Relaxed crystal structures

SbNS2F6 (C2/m), relaxed in r2SCAN+rVV10:
{"group": "C2/m", "cell": {"a": 9.553, "b": 6.409, "c": 5.232, "beta": 90.51}, "sites": [["Sb", "2a", 0, 0, 0], ["N", "2d", 0, 0.5, 0.5], ["S", "4i", 0.3604, 0, 0.3705], ["F", "4i", 0.1092, 0, 0.6999], ["F", "8j", 0.1181, 0.2086, 0.142]]}

Y4SbO4Br (Cmmm), relaxed in r2SCAN+rVV10:
{"group": "Cmmm", "cell": {"a": 12.323, "b": 5.499, "c": 5.51}, "sites": [["Sb", "2a", 0, 0, 0], ["Br", "2c", 0.5, 0, 0.5], ["Y", "4g", 0.3356, 0, 0], ["Y", "4h", 0.1599, 0, 0.5], ["O", "8m", 0.25, 0.25, 0.2551]]}

Ca5SiSb2 (P-3m1), relaxed in r2SCAN+rVV10:
{"group": "P-3m1", "cell": {"a": 4.903, "c": 12.938}, "sites": [["Si", "1a", 0, 0, 0], ["Sb", "2d", "1/3", "2/3", 0.3416], ["Ca", "2d", "1/3", "2/3", 0.0832], ["Ca", "2c", 0, 0, 0.2432], ["Ca", "1b", 0, 0, 0.5]]}

Ca7SiSb2O2 (I4/mmm), relaxed in r2SCAN+rVV10:
{"group": "I4/mmm", "cell": {"a": 4.677, "c": 25.485}, "sites": [["Ca", "2a", 0, 0, 0], ["Si", "2b", 0, 0, 0.5], ["O", "4e", 0, 0, 0.0927], ["Ca", "8g", 0, 0.5, 0.091], ["Ca", "4e", 0, 0, 0.1961], ["Sb", "4e", 0, 0, 0.3206]]}
